Relaxed structures from a DFT study of the gas-phase reaction HfCpCl3 + cyclo[OSiH2OSiH2] → Hf(OSiH2OSiH2Cl)CpCl2; second reactant: a molecular model of a siloxane ring of two Si, surface modeled: silica

They can include metastable forms and fragments. Learned potentials proposed many of the starting structures.

A free molecule (5 C, 3 Cl, 9 H, 1 Hf, 2 O and 2 Si atoms, singlet), relaxed in ωB97X-D3(BJ):
22
pbc="F F F"
Hf 0.788 -0.725 0.897
C -0.95 -2.286 1.783
H -0.618 -3.237 2.199
C -1.098 -1.071 2.494
H -0.901 -0.918 3.556
C -1.51 -0.069 1.573
H -1.682 0.981 1.804
C -1.616 -0.668 0.293
H -1.888 -0.158 -0.631
C -1.257 -2.036 0.419
H -1.216 -2.766 -0.391
Cl 1.574 1.155 2.091
Cl 2.307 -2.463 1.401
O 1.164 -0.313 -0.959
Si 0.973 0.171 -2.499
H -0.416 -0.121 -2.934
H 1.961 -0.49 -3.377
O 1.226 1.792 -2.599
Si 1.001 3.044 -1.586
H 0.907 4.289 -2.371
H 2.05 3.099 -0.552
Cl -0.8 2.792 -0.611

The reactants' complex (5 C, 3 Cl, 9 H, 1 Hf, 2 O and 2 Si atoms, singlet), relaxed in ωB97X-D3(BJ):
22
pbc="F F F"
Hf 0.765 -0.252 0.864
C -1.711 -0.176 0.709
H -2.181 -0.687 -0.132
C -1.266 1.167 0.733
H -1.329 1.884 -0.086
C -0.673 1.41 2.001
H -0.202 2.34 2.317
C -0.764 0.219 2.763
H -0.376 0.072 3.769
C -1.395 -0.765 1.962
H -1.575 -1.802 2.243
Cl 2.336 -0.761 2.554
Cl 1.991 1.78 0.205
Cl 0.573 -2.615 0.198
O 0.817 -0.264 -1.315
Si 0.345 -1.401 -2.507
H 1.288 -2.505 -2.726
H -1.067 -1.794 -2.38
O 0.575 -0.17 -3.617
Si 1.114 0.946 -2.492
H 0.206 2.097 -2.36
H 2.528 1.279 -2.704
